Relaxed surfaces of BiSb3Al4 (Pmn21)

Miller indices refer to the conventional cell with roughly a = 8.8 Å, b = 7.6 Å, c = 7.2 Å. A slab's termination, or an adsorbate's site, needn't be the most stable one. Unless it was free, the lattice is the bulk crystal's, which may come from another functional.

A (010) slab (16 Al, 4 Bi and 12 Sb atoms), relaxed in r2SCAN+rVV10:
32
Lattice="7.2071 0 0 0 8.7419 0 0 0 27.0955" pbc="T T F"
Bi 3.75 0 6.887
Sb 3.7 4.371 7.025
Al 1.271 0 7.844
Al 1.282 4.371 7.908
Al 4.358 2.201 8.442
Al 4.358 6.541 8.442
Sb 7.109 2.181 8.502
Sb 7.109 6.561 8.502
Al 0.875 2.152 11.03
Sb 3.555 2.181 11.001
Al 0.875 6.59 11.03
Sb 3.555 6.56 11.001
Al 4.467 0 12.223
Sb 7.145 0 12.286
Al 4.391 4.371 12.275
Bi 7.136 4.371 12.306
Al 0.787 0 14.82
Bi 3.532 0 14.79
Sb 3.541 4.371 14.809
Al 0.864 4.371 14.872
Al 4.478 2.219 16.066
Sb 7.158 2.189 16.095
Al 4.478 6.523 16.066
Sb 7.158 6.552 16.095
Sb 3.505 2.19 18.593
Sb 3.505 6.552 18.593
Al 0.755 2.17 18.654
Al 0.755 6.572 18.654
Al 4.885 0 19.188
Al 4.874 4.371 19.252
Sb 0.096 0 20.07
Bi 0.147 4.371 20.208

A (010) slab (16 Al, 4 Bi and 12 Sb atoms), relaxed in r2SCAN+rVV10:
32
Lattice="7.2071 0 0 0 8.7419 0 0 0 27.1099" pbc="T T F"
Sb 3.718 2.191 6.98
Sb 3.718 6.551 6.98
Al 1.302 2.158 7.863
Al 1.302 6.584 7.863
Al 4.376 0 8.379
Al 4.259 4.371 8.443
Sb 7.119 0 8.504
Bi 7.078 4.371 8.492
Bi 3.565 0 11.007
Sb 3.56 4.371 11.034
Al 0.818 0 11.055
Al 0.882 4.371 11.088
Al 4.473 2.218 12.302
Sb 7.152 2.188 12.308
Al 4.473 6.524 12.302
Sb 7.152 6.554 12.308
Al 0.869 2.153 14.808
Sb 3.549 2.183 14.802
Al 0.869 6.589 14.808
Sb 3.549 6.559 14.802
Al 4.485 0 16.021
Sb 7.163 0 16.076
Al 4.421 4.371 16.055
Bi 7.169 4.371 16.103
Bi 3.474 0 18.618
Sb 3.516 4.371 18.605
Al 0.656 0 18.666
Al 0.772 4.371 18.731
Al 4.906 2.213 19.247
Al 4.906 6.529 19.247
Sb 0.115 2.18 20.13
Sb 0.115 6.562 20.13

A (100) slab (16 Al, 4 Bi and 12 Sb atoms), relaxed in r2SCAN+rVV10 with the first 16 atoms held:
32
Lattice="7.2071 0 0 0 7.5649 0 0 0 29.7942" pbc="T T F"
Al 0.858 1.247 11.601
Bi 3.599 1.259 11.601
Sb 0 6.289 11.601
Al 4.532 6.255 11.601
Sb 0.001 2.524 13.784
Al 4.531 2.542 13.822
Al 0.928 5.022 13.75
Sb 3.604 5.041 13.789
Al 0.928 1.31 15.972
Sb 3.604 1.276 15.972
Al 4.461 6.318 15.972
Bi 7.203 6.306 15.972
Al 4.531 2.542 18.121
Sb 0.001 2.524 18.16
Al 0.928 5.022 18.193
Sb 3.604 5.041 18.155
Bi 0.074 6.131 6.933
Sb 3.654 1.392 7.011
Al 1.203 0.86 7.799
Al 4.778 6.722 7.793
Al 4.502 2.475 9.301
Sb 7.195 2.562 9.427
Sb 3.59 5.002 9.424
Al 0.892 5.103 9.363
Bi 3.589 1.212 20.341
Sb 7.203 6.324 20.35
Al 0.828 1.319 20.411
Al 4.514 6.181 20.408
Al 4.821 2.964 22.001
Al 1.221 4.624 21.966
Sb 0.072 2.4 22.734
Sb 3.667 5.191 22.741

A (110) slab (16 Al, 4 Bi and 12 Sb atoms), relaxed in r2SCAN+rVV10:
32
Lattice="7.2071 0 0 0 11.5606 0 0 0 24.9443" pbc="T T F"
Bi 0.031 2.616 6.913
Sb 3.594 11.409 7.535
Al 4.761 2.167 7.893
Al 1.141 0.529 8.199
Sb 0.062 6.655 8.355
Sb 3.483 4.134 9.145
Al 0.747 4.17 9.095
Al 4.847 6.392 9.224
Al 4.454 10.746 9.972
Sb 7.145 10.672 10.084
Al 0.833 8.149 10.412
Sb 3.531 8.276 10.525
Sb 7.13 3.278 11.498
Al 4.438 3.331 11.552
Al 0.786 0.785 12.004
Bi 3.544 0.783 12.023
Al 4.39 7.47 12.94
Bi 7.147 7.472 12.921
Al 0.834 4.925 13.392
Sb 3.526 4.978 13.446
Sb 7.134 11.54 14.42
Al 4.436 0.106 14.532
Sb 3.542 9.145 14.86
Al 0.85 9.07 14.972
Al 1.244 1.863 15.72
Al 4.351 4.085 15.849
Sb 7.086 4.121 15.799
Sb 3.666 1.6 16.589
Al 4.745 7.726 16.746
Al 1.158 6.089 17.051
Sb 7.198 8.407 17.41
Bi 3.635 5.64 18.031

A (120) slab (24 Al, 6 Bi and 18 Sb atoms), relaxed in r2SCAN+rVV10:
48
Lattice="7.2071 0 0 0 19.0502 0 0 0 24.2673" pbc="T T F"
Sb 3.606 1.388 7.052
Sb 7.198 4.124 7.302
Al 1.17 1.858 7.888
Sb 3.585 8.948 7.852
Al 4.753 3.508 8.047
Bi 0.003 11.777 8.078
Bi 3.699 16.415 8.563
Al 1.133 9.401 8.682
Al 4.718 11.074 8.889
Al 4.341 19.022 9.219
Sb 7.081 19.019 9.233
Al 1.225 16.756 9.515
Al 0.835 4.997 9.68
Sb 3.528 5.061 9.805
Al 4.435 7.589 9.99
Sb 7.129 7.499 10.073
Al 0.817 12.493 10.619
Sb 3.521 12.597 10.702
Al 4.432 15.138 10.874
Sb 7.138 15.01 11.026
Al 0.832 0.97 11.559
Sb 3.528 0.994 11.569
Al 4.37 3.533 11.849
Bi 7.132 3.547 11.839
Al 0.767 8.502 12.419
Bi 3.529 8.487 12.428
Sb 7.131 11.04 12.698
Al 4.436 11.065 12.708
Sb 3.534 16.075 13.241
Al 0.829 15.947 13.394
Sb 7.124 18.487 13.565
Al 4.421 18.592 13.648
Sb 3.525 4.536 14.194
Al 0.832 4.445 14.277
Sb 7.132 6.973 14.462
Al 4.439 7.038 14.587
Al 4.828 14.329 14.752
Al 0.737 12.062 15.048
Sb 3.477 12.066 15.034
Al 1.114 0.96 15.378
Al 4.737 2.633 15.586
Bi 0.095 14.67 15.705
Bi 3.607 0.258 16.189
Al 1.149 8.527 16.22
Sb 7.189 3.087 16.416
Al 4.773 10.176 16.379
Sb 3.594 7.911 16.965
Sb 0.002 10.647 17.215

A (100) slab (32 Al, 8 Bi and 24 Sb atoms), relaxed in r2SCAN+rVV10:
64
Lattice="7.2071 0 0 0 15.1298 0 0 0 32.0157" pbc="T T F"
Sb 0.037 9.971 7.122
Sb 3.63 12.766 7.122
Al 4.809 10.565 7.87
Al 1.207 12.169 7.916
Bi 3.724 1.453 9.087
Sb 0.09 6.149 9.15
Al 0.669 8.748 9.421
Bi 3.477 8.792 9.44
Al 4.373 13.922 9.428
Sb 7.112 13.878 9.47
Al 1.25 0.974 9.969
Al 4.881 6.543 9.983
Al 4.459 2.443 11.535
Al 0.865 5.109 11.471
Sb 7.163 2.574 11.63
Sb 7.151 10.072 11.644
Al 0.869 12.576 11.64
Sb 3.555 12.626 11.64
Sb 3.56 4.985 11.654
Al 4.466 10.113 11.682
Al 0.89 1.334 13.823
Sb 3.568 1.285 13.779
Al 4.424 6.304 13.83
Bi 7.17 6.292 13.784
Sb 3.553 8.833 13.836
Al 0.875 8.866 13.83
Al 4.407 13.885 13.829
Bi 7.154 13.889 13.854
Al 4.488 2.539 15.941
Sb 7.163 2.533 16.01
Al 0.882 5.032 16.027
Sb 3.559 5.035 16.007
Al 4.486 10.098 15.989
Sb 7.162 10.095 16.008
Sb 3.559 12.596 16.005
Al 0.884 12.591 16.074
Al 0.803 1.245 18.186
Bi 3.55 1.241 18.162
Al 4.479 6.263 18.186
Sb 7.157 6.297 18.18
Al 0.82 8.826 18.185
Bi 3.567 8.838 18.232
Al 4.494 13.795 18.193
Sb 7.172 13.845 18.236
Al 0.862 5.017 20.334
Sb 7.158 2.503 20.375
Al 4.473 2.553 20.376
Sb 3.548 5.057 20.372
Sb 7.164 10.145 20.362
Sb 3.559 12.556 20.385
Al 4.468 10.02 20.545
Al 0.856 12.687 20.48
Al 1.277 8.586 22.032
Al 4.854 14.156 22.047
Sb 3.509 1.252 22.546
Al 0.769 1.208 22.588
Bi 7.08 6.337 22.575
Al 4.272 6.382 22.594
Sb 3.693 8.981 22.866
Bi 0.121 13.677 22.928
Al 4.81 2.961 24.1
Al 1.205 4.565 24.145
Sb 0.027 2.364 24.894
Sb 3.641 5.159 24.893
